Relaxed structures from a DFT study of Cr on Mo's site beside an adatom of H in free-standing monolayer 2H-MoS2

They can include metastable forms and reference structures, such as a clean host or a free molecule. Learned potentials proposed many of the starting structures, and made any amorphous part.

A slab (CrHMo35S72, charge +2, net moment 1 μB), relaxed in r2SCAN+rVV10:
109
Lattice="19.0338 0 0 -9.5169 16.4837 0 0 0 19" pbc="T T F"
S 3.172 1.83 7.346
S 6.343 1.832 7.34
S 9.515 1.832 7.337
S 12.688 1.832 7.343
S 15.857 1.833 7.341
S -1.581 4.562 7.345
S 1.585 4.568 7.343
S 4.759 4.576 7.34
S 7.929 4.578 7.337
S 11.101 4.577 7.336
S 14.273 4.577 7.338
S -3.173 7.319 7.338
S 0.001 7.319 7.339
S 3.173 7.32 7.34
S 6.345 7.324 7.338
S 9.515 7.325 7.337
S 12.687 7.325 7.336
S -4.765 10.075 7.339
S -1.588 10.072 7.338
S 1.59 10.072 7.338
S 4.762 10.07 7.34
S 7.931 10.071 7.345
S 11.101 10.072 7.34
S -6.356 12.833 7.347
S -3.178 12.824 7.34
S 0.001 12.823 7.338
S 3.18 12.824 7.344
S 6.35 12.817 7.344
S 9.517 12.814 7.343
S -4.768 15.571 7.343
S -1.59 15.57 7.339
S 1.586 15.57 7.339
S 4.759 15.573 7.343
S 0.012 1.768 7.398
S -7.979 15.608 7.399
S 7.995 15.603 7.459
Cr 0.057 0.032 8.927
Mo 3.176 0.005 8.908
Mo 6.341 0.003 8.895
Mo 9.515 0.001 8.892
Mo 12.685 0 8.9
Mo 15.817 0.031 8.914
Mo 1.592 2.746 8.907
Mo 4.761 2.747 8.899
Mo 7.931 2.747 8.893
Mo 11.099 2.748 8.893
Mo 17.45 2.734 8.904
Mo 14.272 2.753 8.9
Mo 0.002 5.487 8.896
Mo 3.174 5.489 8.896
Mo 6.345 5.493 8.893
Mo 9.516 5.493 8.891
Mo 12.686 5.494 8.891
Mo 15.86 5.487 8.894
Mo -1.586 8.237 8.89
Mo 1.587 8.238 8.892
Mo 4.76 8.237 8.894
Mo 7.93 8.237 8.895
Mo 11.101 8.239 8.893
Mo 14.273 8.24 8.891
Mo -3.176 10.99 8.891
Mo 0.001 10.989 8.89
Mo 3.176 10.987 8.894
Mo 6.343 10.984 8.902
Mo 9.521 10.982 8.903
Mo 12.683 10.991 8.896
Mo -4.763 13.741 8.898
Mo -1.587 13.738 8.892
Mo 1.587 13.739 8.893
Mo 4.767 13.74 8.901
Mo 7.936 13.681 8.916
Mo 11.093 13.744 8.906
S 8 15.608 10.307
S 0.015 1.794 10.429
S 9.514 1.832 10.448
S 7.931 4.578 10.447
S 11.1 4.579 10.447
S -3.173 7.322 10.444
S 0 7.324 10.446
S 3.172 7.323 10.447
S 6.344 7.322 10.449
S 9.517 7.321 10.448
S 12.688 7.324 10.446
S -4.761 10.073 10.445
S -1.587 10.072 10.442
S 1.586 10.072 10.445
S -3.173 12.82 10.446
S 0 12.82 10.444
S 3.172 12.82 10.448
S -7.955 15.6 10.43
S -1.587 15.568 10.446
S 3.182 1.837 10.463
S 6.348 1.832 10.45
S 12.68 1.836 10.452
S 15.849 1.852 10.469
S -1.583 4.572 10.451
S 1.587 4.58 10.456
S 4.761 4.58 10.451
S 14.27 4.585 10.451
S 4.755 10.065 10.452
S 7.931 10.062 10.455
S 11.107 10.064 10.453
S -6.348 12.826 10.453
S 6.335 12.805 10.467
S 9.529 12.799 10.471
S -4.756 15.567 10.456
S 1.578 15.568 10.45
S 4.74 15.567 10.466
H 8.035 15.629 11.664

A slab (CrHMo35S72, charge +2, net moment 3 μB), relaxed in r2SCAN+rVV10:
109
Lattice="19.0338 0 0 -9.5169 16.4837 0 0 0 19" pbc="T T F"
S 3.2 1.847 7.304
S 6.365 1.834 7.331
S 0.003 1.877 7.297
S 1.596 4.609 7.323
S 4.772 4.594 7.331
S 7.942 4.584 7.346
S -0.004 7.336 7.342
S 3.179 7.34 7.342
S -3.165 12.811 7.342
S -7.89 15.547 7.297
S -4.726 15.56 7.323
S -1.569 15.565 7.342
S 9.526 1.834 7.354
S 12.693 1.83 7.382
S 15.851 1.786 7.407
S -1.598 4.585 7.352
S 11.105 4.576 7.362
S 14.267 4.568 7.367
S -3.18 7.322 7.356
S 6.352 7.331 7.354
S 9.516 7.328 7.362
S 12.686 7.323 7.36
S -4.765 10.068 7.356
S -1.585 10.073 7.351
S 1.59 10.077 7.357
S 4.761 10.078 7.371
S 7.932 10.076 7.382
S 11.09 10.07 7.368
S -6.345 12.806 7.353
S 0.005 12.821 7.357
S 3.18 12.824 7.384
S 6.344 12.821 7.424
S 9.473 12.832 7.408
S 1.592 15.566 7.371
S 4.759 15.566 7.424
S 7.969 15.589 7.596
Cr 0.176 0.1 8.722
Mo 3.193 0.004 8.855
Mo 6.357 0.003 8.889
Mo 9.515 0.002 8.914
Mo 12.669 0.005 8.949
Mo 11.098 2.748 8.925
Mo 14.278 2.748 8.943
Mo -1.58 2.757 8.909
Mo 1.601 2.762 8.854
Mo 4.769 2.753 8.877
Mo 7.934 2.752 8.901
Mo 0.006 5.5 8.893
Mo 3.182 5.503 8.889
Mo 6.351 5.493 8.901
Mo 9.518 5.495 8.915
Mo 12.686 5.496 8.921
Mo 15.852 5.49 8.915
Mo -1.588 8.242 8.907
Mo 1.585 8.238 8.905
Mo 4.759 8.238 8.914
Mo 7.93 8.236 8.925
Mo 11.104 8.237 8.922
Mo 14.273 8.24 8.915
Mo -3.173 10.986 8.907
Mo -0.002 10.987 8.912
Mo 3.167 10.984 8.929
Mo 6.34 10.968 8.949
Mo 9.52 10.989 8.944
Mo 12.681 10.982 8.915
Mo -7.919 13.735 8.91
Mo -4.75 13.737 8.893
Mo -1.589 13.736 8.905
Mo 1.579 13.733 8.929
Mo 4.745 13.728 8.97
Mo 7.894 13.687 9.031
Mo 6.284 16.475 9.031
S 0.017 1.78 10.361
S 3.179 1.835 10.42
S 6.343 1.833 10.447
S 1.597 4.572 10.435
S 4.76 4.575 10.447
S -7.967 15.608 10.361
S -4.758 15.579 10.435
S 9.503 1.835 10.472
S 12.673 1.847 10.497
S 15.866 1.859 10.516
S -1.573 4.588 10.457
S 7.929 4.577 10.465
S 11.097 4.582 10.478
S 14.271 4.592 10.485
S -3.171 7.326 10.469
S 0 7.323 10.46
S 3.17 7.317 10.462
S 6.342 7.311 10.472
S 9.517 7.318 10.478
S 12.691 7.326 10.478
S 4.741 10.046 10.488
S -4.757 10.074 10.469
S -1.589 10.071 10.466
S 1.575 10.06 10.472
S 7.936 10.05 10.497
S 11.113 10.061 10.486
S -6.33 12.826 10.457
S -3.174 12.821 10.46
S -0.016 12.817 10.472
S 3.143 12.803 10.501
S 6.297 12.754 10.537
S 9.543 12.809 10.516
S -1.594 15.569 10.462
S 1.555 15.565 10.488
S 4.678 15.559 10.537
S 7.804 15.493 10.723
H 6.992 15.026 11.703

A slab (CrHMo35S72, charge +2, net moment 3 μB), relaxed in r2SCAN+rVV10:
109
Lattice="19.0338 0 0 -9.5169 16.4837 0 0 0 19" pbc="T T F"
S 9.506 1.834 7.736
S 12.668 1.835 7.713
S 15.834 1.847 7.688
S 0 1.876 7.685
S -1.596 4.607 7.707
S 1.6 4.583 7.739
S 7.927 4.576 7.746
S 11.09 4.585 7.728
S 14.261 4.594 7.713
S -3.179 7.34 7.724
S 0.005 7.334 7.726
S 3.18 7.322 7.741
S 6.348 7.323 7.745
S 9.517 7.33 7.746
S 12.681 7.333 7.736
S -1.59 10.077 7.74
S 1.586 10.072 7.734
S 4.766 10.067 7.741
S -0.006 12.82 7.74
S 3.167 12.811 7.726
S 6.346 12.805 7.739
S 7.892 15.544 7.685
S 1.57 15.565 7.724
S 4.728 15.561 7.707
S 3.18 1.777 7.806
S 6.336 1.83 7.769
S 4.765 4.564 7.755
S -4.761 10.08 7.755
S 7.946 10.073 7.755
S 11.099 10.08 7.77
S -6.348 12.83 7.824
S -3.183 12.826 7.774
S 9.567 12.84 7.806
S -4.769 15.565 7.824
S -1.594 15.566 7.754
S -7.97 15.59 8.011
Cr 18.853 0.103 9.111
Mo 15.84 0.007 9.24
Mo 17.43 2.761 9.24
Mo 6.366 0.006 9.336
Mo 9.52 0.002 9.295
Mo 12.676 0.003 9.271
Mo 4.754 2.747 9.335
Mo 7.935 2.748 9.308
Mo 1.583 2.761 9.3
Mo 11.099 2.752 9.283
Mo 14.264 2.753 9.26
Mo -0.005 5.499 9.278
Mo 3.182 5.491 9.301
Mo 6.347 5.496 9.307
Mo 9.515 5.495 9.298
Mo 12.682 5.494 9.283
Mo 15.852 5.503 9.271
Mo -1.585 8.238 9.287
Mo 1.589 8.241 9.291
Mo 4.761 8.239 9.3
Mo 7.93 8.238 9.307
Mo 11.103 8.236 9.309
Mo 14.274 8.237 9.295
Mo -3.166 10.983 9.313
Mo 0.002 10.987 9.295
Mo 3.173 10.986 9.291
Mo 6.352 10.981 9.301
Mo 9.514 10.992 9.335
Mo 12.694 10.966 9.336
Mo -1.578 13.732 9.313
Mo 1.589 13.736 9.287
Mo 4.751 13.737 9.278
Mo 7.916 13.731 9.3
Mo -7.897 13.688 9.442
Mo -4.744 13.727 9.367
Mo -6.286 16.477 9.442
S -0.015 1.789 10.751
S 12.689 1.834 10.829
S 15.851 1.837 10.804
S -1.599 4.573 10.818
S 1.574 4.593 10.845
S 11.105 4.577 10.847
S 14.273 4.576 10.829
S -3.171 7.317 10.843
S 0 7.323 10.843
S 1.589 10.071 10.849
S 3.174 12.821 10.843
S 6.325 12.823 10.845
S 1.594 15.57 10.843
S 4.756 15.581 10.818
S 7.959 15.601 10.751
S 6.363 1.847 10.883
S 9.531 1.835 10.854
S 3.166 1.862 10.915
S 4.764 4.594 10.873
S 7.937 4.582 10.862
S 3.171 7.327 10.854
S 6.343 7.326 10.863
S 9.517 7.318 10.862
S 12.692 7.311 10.854
S -4.739 10.043 10.872
S 11.098 10.048 10.884
S -1.574 10.059 10.855
S 4.756 10.073 10.854
S 7.919 10.06 10.873
S -6.286 12.738 10.934
S -3.136 12.799 10.89
S 0.018 12.816 10.855
S 9.486 12.81 10.915
S -4.658 15.557 10.934
S -1.551 15.565 10.872
S -7.584 15.367 11.277
H -8.753 16.042 11.315

A slab (CrHMo35S72, net moment 1 μB), relaxed in r2SCAN+rVV10:
109
Lattice="19.0338 0 0 -9.5169 16.4837 0 0 0 19" pbc="T T F"
S 3.182 1.836 7.347
S 0.002 1.829 7.356
S 6.355 1.831 7.362
S 9.526 1.832 7.381
S 12.698 1.829 7.405
S 15.856 1.799 7.431
S -1.592 4.565 7.388
S 1.585 4.593 7.355
S 4.764 4.586 7.362
S 7.938 4.582 7.376
S 11.108 4.578 7.39
S 14.277 4.568 7.4
S -3.175 7.32 7.388
S -0.003 7.327 7.375
S 3.175 7.333 7.372
S 6.35 7.333 7.381
S 9.519 7.33 7.39
S 12.688 7.325 7.393
S -4.764 10.072 7.388
S -1.587 10.072 7.38
S 1.59 10.077 7.381
S 4.765 10.081 7.391
S 7.933 10.081 7.405
S 11.095 10.078 7.4
S -6.359 12.821 7.388
S -3.172 12.816 7.375
S 0.006 12.82 7.381
S 3.184 12.827 7.4
S 6.363 12.839 7.435
S 9.486 12.831 7.431
S -7.931 15.57 7.356
S -4.745 15.558 7.355
S -1.578 15.565 7.372
S 1.597 15.568 7.391
S 4.784 15.573 7.435
S 7.99 15.601 7.554
Cr 0.122 0.069 8.816
Mo 3.186 -0.001 8.899
Mo 6.346 -0.001 8.919
Mo 9.516 -0.001 8.936
Mo 4.764 2.749 8.91
Mo 7.932 2.747 8.928
Mo 11.102 2.747 8.948
Mo 1.593 2.758 8.899
Mo -3.17 5.491 8.947
Mo 0.004 5.492 8.928
Mo 3.173 5.495 8.919
Mo 6.345 5.495 8.928
Mo 9.518 5.494 8.941
Mo 12.69 5.494 8.95
Mo -4.758 8.241 8.945
Mo -1.586 8.24 8.936
Mo 1.586 8.241 8.931
Mo 4.758 8.24 8.936
Mo 7.931 8.24 8.948
Mo 11.104 8.241 8.95
Mo -6.345 10.992 8.947
Mo -3.173 10.989 8.936
Mo 0 10.988 8.935
Mo 3.171 10.987 8.946
Mo -4.757 13.74 8.928
Mo -1.586 13.735 8.931
Mo 1.584 13.735 8.946
Mo 12.682 0 8.964
Mo 15.842 0.003 9.036
Mo 14.275 2.747 8.97
Mo 17.445 2.737 8.952
Mo 6.342 10.982 8.964
Mo 9.517 10.988 8.97
Mo 4.754 13.733 8.978
Mo 7.925 13.717 9.036
Mo 11.094 13.738 8.952
S 0.022 1.765 10.415
S -7.976 15.619 10.415
S 3.173 1.831 10.455
S 6.339 1.831 10.475
S 9.507 1.83 10.493
S 12.676 1.837 10.518
S 15.867 1.86 10.541
S -1.571 4.577 10.496
S 1.591 4.569 10.475
S 4.756 4.573 10.475
S 7.925 4.575 10.488
S 11.099 4.58 10.502
S 14.277 4.589 10.511
S -3.167 7.327 10.499
S 0.004 7.321 10.487
S 3.169 7.317 10.484
S 6.339 7.317 10.493
S 9.516 7.32 10.502
S 12.692 7.327 10.504
S -4.754 10.076 10.499
S -1.586 10.072 10.491
S 1.58 10.066 10.493
S 4.747 10.057 10.504
S 7.93 10.058 10.518
S 11.113 10.068 10.511
S -6.338 12.833 10.496
S -3.174 12.825 10.487
S -0.008 12.818 10.493
S 3.154 12.809 10.513
S 6.317 12.781 10.542
S 9.545 12.81 10.541
S -4.764 15.576 10.475
S -1.594 15.568 10.484
S 1.567 15.565 10.504
S 4.711 15.563 10.542
S 7.841 15.515 10.732
H 6.974 15.014 11.653

A slab (CrHMo35S72, net moment 1 μB), relaxed in r2SCAN+rVV10:
109
Lattice="19.0338 0 0 -9.5169 16.4837 0 0 0 19" pbc="T T F"
S 0 1.83 7.716
S 9.507 1.832 7.731
S 12.679 1.832 7.713
S 15.852 1.836 7.702
S -1.585 4.593 7.708
S 1.595 4.562 7.744
S 7.925 4.578 7.741
S 11.096 4.582 7.726
S 14.27 4.587 7.713
S -3.174 7.334 7.722
S 0.004 7.326 7.727
S 3.176 7.32 7.739
S 6.346 7.325 7.744
S 9.515 7.331 7.741
S 12.683 7.334 7.731
S -4.765 10.084 7.744
S -1.59 10.078 7.733
S 1.588 10.072 7.731
S 4.765 10.072 7.739
S -0.007 12.821 7.733
S 3.174 12.816 7.727
S 6.363 12.821 7.744
S -1.599 15.567 7.744
S 1.578 15.565 7.722
S 4.747 15.559 7.708
S 7.931 15.568 7.716
S 3.178 1.79 7.796
S 6.333 1.828 7.761
S 4.757 4.566 7.755
S 7.941 10.081 7.755
S 11.1 10.084 7.761
S -6.366 12.846 7.803
S -3.189 12.83 7.761
S 9.555 12.836 7.796
S -4.791 15.573 7.803
S -7.989 15.601 7.939
Cr 18.908 0.072 9.176
Mo 6.354 0 9.321
Mo 9.519 0 9.287
Mo 12.687 -0.001 9.27
Mo 15.845 0 9.255
Mo 1.593 2.74 9.313
Mo 4.759 2.747 9.329
Mo 7.932 2.748 9.3
Mo 11.102 2.747 9.278
Mo -1.595 2.761 9.255
Mo 14.27 2.75 9.263
Mo -3.173 5.496 9.27
Mo -0.003 5.493 9.281
Mo 3.171 5.493 9.301
Mo 6.344 5.494 9.302
Mo 9.516 5.494 9.291
Mo 12.688 5.495 9.278
Mo -4.757 8.24 9.287
Mo -1.585 8.241 9.282
Mo 1.587 8.241 9.288
Mo 4.758 8.242 9.297
Mo 7.931 8.241 9.302
Mo 11.103 8.24 9.3
Mo -6.34 10.98 9.321
Mo -3.17 10.986 9.3
Mo 0.001 10.988 9.287
Mo 3.173 10.989 9.288
Mo 6.345 10.99 9.301
Mo 9.517 10.988 9.329
Mo -4.755 13.734 9.345
Mo -1.583 13.735 9.3
Mo 1.587 13.735 9.282
Mo 4.758 13.739 9.281
Mo 7.94 13.734 9.313
Mo 3.194 0.008 9.414
Mo 11.107 13.713 9.414
S -0.02 1.784 10.778
S 9.528 1.831 10.844
S 12.693 1.831 10.825
S 15.857 1.833 10.81
S -1.593 4.573 10.828
S 11.109 4.575 10.837
S 14.277 4.575 10.825
S -3.169 7.318 10.835
S -0.003 7.323 10.838
S 12.695 7.316 10.844
S -1.578 10.065 10.845
S 1.587 10.073 10.843
S 0.01 12.817 10.845
S 3.173 12.824 10.838
S 1.594 15.568 10.835
S 4.76 15.576 10.828
S 7.962 15.609 10.778
S 6.361 1.838 10.873
S 3.171 1.865 10.908
S 1.573 4.584 10.852
S 4.759 4.592 10.866
S 7.936 4.581 10.853
S 3.167 7.329 10.851
S 6.342 7.327 10.855
S 9.518 7.32 10.853
S -4.744 10.053 10.858
S 4.753 10.075 10.851
S 7.919 10.065 10.866
S 11.105 10.055 10.873
S -6.307 12.763 10.911
S -3.149 12.807 10.871
S 6.334 12.829 10.852
S 9.487 12.804 10.908
S -4.69 15.564 10.911
S -1.562 15.565 10.858
S -7.637 15.398 11.234
H -8.808 16.074 11.298

A slab (CrHMo35S72, net moment 1 μB), relaxed in r2SCAN+rVV10:
109
Lattice="19.0338 0 0 -9.5169 16.4837 0 0 0 19" pbc="T T F"
S 3.163 1.832 7.37
S 6.338 1.829 7.364
S 9.517 1.828 7.362
S 12.695 1.829 7.369
S 15.868 1.838 7.366
S 0.016 1.851 7.389
S -1.582 4.592 7.366
S 1.589 4.599 7.362
S 4.756 4.577 7.362
S 7.929 4.572 7.362
S 11.105 4.572 7.363
S 14.279 4.58 7.364
S -3.17 7.331 7.361
S 0.002 7.337 7.361
S 3.172 7.331 7.361
S 6.343 7.318 7.362
S 9.517 7.315 7.363
S 12.694 7.319 7.362
S -4.757 10.073 7.361
S -1.585 10.08 7.361
S 1.588 10.079 7.361
S 4.756 10.067 7.362
S 7.925 10.055 7.37
S 11.11 10.055 7.367
S -6.351 12.819 7.362
S -3.178 12.825 7.364
S 0.002 12.826 7.361
S 3.182 12.824 7.369
S 6.349 12.802 7.355
S 9.529 12.773 7.364
S -8.007 15.594 7.431
S -4.78 15.568 7.364
S -1.593 15.569 7.362
S 1.59 15.57 7.364
S 4.773 15.569 7.363
S 8.037 15.598 7.491
Mo 3.165 0.002 8.925
Mo 9.516 -0.001 8.918
Mo 15.832 0.028 8.928
Cr 0.06 0.171 8.937
Mo 4.755 2.749 8.921
Mo 7.929 2.741 8.918
Mo 11.103 2.743 8.92
Mo -1.581 2.768 8.927
Mo 1.59 2.783 8.929
Mo 14.281 2.755 8.925
Mo -3.172 5.503 8.92
Mo 0.004 5.512 8.921
Mo 3.175 5.505 8.92
Mo 6.343 5.488 8.918
Mo 9.517 5.485 8.918
Mo 12.692 5.489 8.919
Mo -4.755 8.242 8.918
Mo -1.585 8.249 8.917
Mo 1.587 8.249 8.918
Mo 4.757 8.239 8.919
Mo 7.929 8.225 8.921
Mo 11.107 8.226 8.92
Mo -6.337 10.984 8.921
Mo -3.173 10.991 8.917
Mo 0.002 10.995 8.917
Mo 3.175 10.987 8.919
Mo 6.333 10.977 8.925
Mo 9.521 10.955 8.927
Mo 7.946 13.62 8.933
Mo -4.768 13.737 8.92
Mo -1.587 13.738 8.917
Mo 1.588 13.739 8.918
Mo 4.776 13.736 8.923
Mo 11.086 13.678 8.93
Mo -3.183 16.481 8.918
Mo 3.178 16.478 8.924
S 8.043 15.594 10.29
S -7.988 15.596 10.428
S 3.172 1.835 10.48
S 6.341 1.828 10.474
S 9.515 1.828 10.474
S 12.689 1.832 10.476
S 15.863 1.847 10.486
S 0.015 1.871 10.478
S -1.584 4.6 10.479
S 1.592 4.608 10.484
S 4.758 4.579 10.476
S 7.929 4.571 10.473
S 11.104 4.573 10.474
S 14.277 4.586 10.478
S -3.17 7.334 10.475
S 0.001 7.341 10.476
S 3.172 7.333 10.476
S 6.341 7.316 10.475
S 9.518 7.313 10.475
S 12.695 7.319 10.475
S 7.923 10.047 10.478
S 11.116 10.049 10.477
S -4.753 10.072 10.476
S -1.585 10.08 10.473
S 1.586 10.08 10.474
S 4.751 10.063 10.479
S -6.342 12.814 10.486
S -3.174 12.823 10.472
S 0 12.825 10.473
S 3.177 12.822 10.471
S 6.338 12.795 10.497
S 9.536 12.761 10.496
S -4.771 15.566 10.478
S -1.592 15.568 10.472
S 1.584 15.568 10.475
S 4.762 15.565 10.485
H 8.009 15.61 11.645

A slab (CrHMo35S72, net moment 3 μB), relaxed in r2SCAN+rVV10:
109
Lattice="19.0338 0 0 -9.5169 16.4837 0 0 0 19" pbc="T T F"
S -7.819 15.515 7.286
S 3.197 1.841 7.354
S 6.364 1.835 7.38
S 9.523 1.833 7.405
S 12.68 1.827 7.432
S -0.005 1.85 7.37
S -1.599 4.591 7.395
S 1.59 4.59 7.377
S 4.766 4.592 7.383
S 7.935 4.588 7.398
S 11.1 4.582 7.413
S 14.264 4.573 7.419
S -3.178 7.325 7.405
S 0.001 7.327 7.397
S 3.176 7.333 7.396
S 6.348 7.338 7.405
S 9.514 7.336 7.411
S 12.683 7.33 7.411
S -4.757 10.066 7.403
S -1.58 10.066 7.401
S 1.592 10.073 7.407
S 4.763 10.083 7.419
S 7.929 10.089 7.429
S 11.093 10.082 7.416
S -6.336 12.8 7.397
S -3.154 12.805 7.389
S 0.012 12.813 7.406
S 3.181 12.823 7.435
S 9.476 12.843 7.446
S -4.696 15.548 7.358
S -1.563 15.559 7.39
S 1.587 15.563 7.421
S 15.841 1.807 7.463
S 6.356 12.847 7.47
S 4.744 15.565 7.465
S 7.985 15.652 7.676
Cr 0.326 0.02 8.767
Mo 1.596 2.746 8.911
Mo 4.768 2.75 8.925
Mo 7.932 2.752 8.95
Mo 0.002 5.491 8.946
Mo 3.173 5.495 8.942
Mo -7.916 13.735 8.945
Mo -4.737 13.731 8.936
Mo -6.278 16.475 8.892
Mo -3.15 16.48 8.935
Mo 9.512 -0.001 8.963
Mo 12.657 0 9
Mo 11.092 2.752 8.973
Mo 14.255 2.755 8.993
Mo 17.425 2.781 8.958
Mo 6.345 5.499 8.951
Mo 9.513 5.501 8.963
Mo 12.682 5.502 8.97
Mo 15.856 5.497 8.964
Mo -4.759 8.242 8.964
Mo -1.585 8.237 8.957
Mo 1.587 8.237 8.956
Mo 4.757 8.241 8.962
Mo 7.929 8.246 8.971
Mo 11.1 8.247 8.968
Mo -6.338 10.984 8.962
Mo -3.166 10.982 8.955
Mo 0.001 10.982 8.961
Mo 3.169 10.982 8.977
Mo 6.337 10.985 8.993
Mo 9.52 10.997 8.986
Mo -1.579 13.729 8.952
Mo 1.579 13.73 8.978
Mo 4.742 13.732 9.018
Mo 15.753 -0.001 9.08
Mo 7.918 13.716 9.07
S -0.018 1.761 10.413
S -7.904 15.604 10.426
S 3.182 1.816 10.463
S 6.341 1.831 10.492
S 9.5 1.835 10.518
S 12.66 1.845 10.546
S -1.577 4.593 10.516
S 1.59 4.554 10.49
S 4.756 4.571 10.495
S 7.923 4.58 10.51
S 11.092 4.589 10.524
S 14.266 4.599 10.532
S -3.17 7.329 10.518
S 0.004 7.316 10.508
S 3.169 7.313 10.51
S 6.34 7.32 10.517
S 9.515 7.328 10.524
S 12.687 7.334 10.523
S -4.751 10.074 10.518
S -1.585 10.066 10.515
S 1.579 10.059 10.521
S 4.746 10.054 10.534
S 7.935 10.066 10.538
S 11.114 10.075 10.528
S -6.326 12.829 10.5
S -3.167 12.817 10.505
S -0.011 12.81 10.521
S 3.145 12.799 10.547
S -4.735 15.567 10.484
S -1.59 15.563 10.509
S 1.548 15.561 10.538
S 15.85 1.879 10.558
S 6.316 12.778 10.577
S 9.558 12.824 10.552
S 4.659 15.551 10.6
S 7.817 15.534 10.746
H 7.012 15.031 11.714

A slab (CrHMo35S72, net moment 3 μB), relaxed in r2SCAN+rVV10:
109
Lattice="19.0338 0 0 -9.5169 16.4837 0 0 0 19" pbc="T T F"
S -0.011 1.951 7.691
S 6.327 1.82 7.834
S 9.501 1.828 7.803
S 12.671 1.831 7.779
S 15.84 1.848 7.753
S -1.6 4.64 7.757
S 1.6 4.591 7.8
S 4.754 4.562 7.819
S 7.921 4.57 7.81
S 11.09 4.579 7.794
S 14.261 4.594 7.776
S -3.177 7.35 7.787
S 0.005 7.347 7.788
S 3.178 7.328 7.803
S 6.344 7.318 7.812
S 9.513 7.323 7.813
S 12.682 7.332 7.802
S -4.754 10.077 7.821
S -1.586 10.087 7.804
S 1.59 10.08 7.799
S 4.763 10.068 7.805
S 7.944 10.069 7.823
S 11.109 10.071 7.836
S -3.182 12.828 7.842
S -0.004 12.825 7.806
S 3.172 12.82 7.795
S 6.343 12.802 7.797
S -1.601 15.565 7.82
S 1.576 15.566 7.792
S 4.747 15.566 7.775
S 7.919 15.552 7.777
S 3.17 1.772 7.861
S -6.335 12.814 7.88
S 9.558 12.822 7.879
S -4.797 15.562 7.887
S -8.029 15.57 8.111
Cr 18.849 0.275 9.171
Mo 12.686 0 9.338
Mo 15.854 0.013 9.312
Mo 11.097 2.745 9.347
Mo -1.615 2.808 9.293
Mo 14.265 2.755 9.322
Mo -3.181 5.515 9.332
Mo -0.007 5.514 9.336
Mo 12.683 5.493 9.346
Mo -1.583 8.25 9.35
Mo 4.76 13.74 9.346
Mo 9.518 -0.002 9.36
Mo 4.747 2.744 9.394
Mo 7.926 2.743 9.371
Mo 1.579 2.759 9.352
Mo 3.173 5.502 9.363
Mo 6.34 5.488 9.369
Mo 9.511 5.488 9.361
Mo -4.755 8.236 9.36
Mo 1.589 8.249 9.353
Mo 4.758 8.24 9.363
Mo 7.927 8.232 9.371
Mo 11.103 8.23 9.374
Mo -6.326 10.958 9.404
Mo -3.162 10.983 9.379
Mo 0.006 10.992 9.359
Mo 3.176 10.992 9.355
Mo 6.344 10.982 9.366
Mo 9.521 10.97 9.402
Mo -4.745 13.721 9.433
Mo -1.576 13.735 9.378
Mo 1.59 13.739 9.353
Mo 7.911 13.697 9.365
Mo -3.165 16.477 9.398
Mo 3.195 -0.001 9.499
Mo -7.87 13.639 9.51
S -0.047 1.846 10.834
S 7.981 15.582 10.827
S 6.35 1.838 10.942
S 9.524 1.83 10.915
S 12.694 1.833 10.891
S 15.863 1.85 10.862
S -1.6 4.6 10.883
S 1.569 4.593 10.903
S 4.751 4.589 10.932
S 7.93 4.575 10.923
S 11.105 4.571 10.907
S 14.275 4.577 10.888
S -3.166 7.323 10.906
S 0 7.331 10.903
S 3.167 7.332 10.918
S 6.338 7.32 10.924
S 9.513 7.31 10.924
S 12.695 7.308 10.916
S -4.73 10.037 10.938
S -1.569 10.066 10.92
S 1.592 10.076 10.913
S 4.753 10.072 10.918
S 7.916 10.054 10.936
S 0.019 12.819 10.92
S 3.178 12.828 10.906
S 6.323 12.818 10.919
S -1.559 15.566 10.935
S 1.599 15.571 10.907
S 4.773 15.585 10.888
S 3.148 1.868 10.967
S 11.107 10.038 10.95
S -6.266 12.721 11.017
S -3.133 12.802 10.953
S 9.479 12.789 10.973
S -4.688 15.561 10.996
H -8.851 15.961 11.23
S -7.635 15.365 11.309
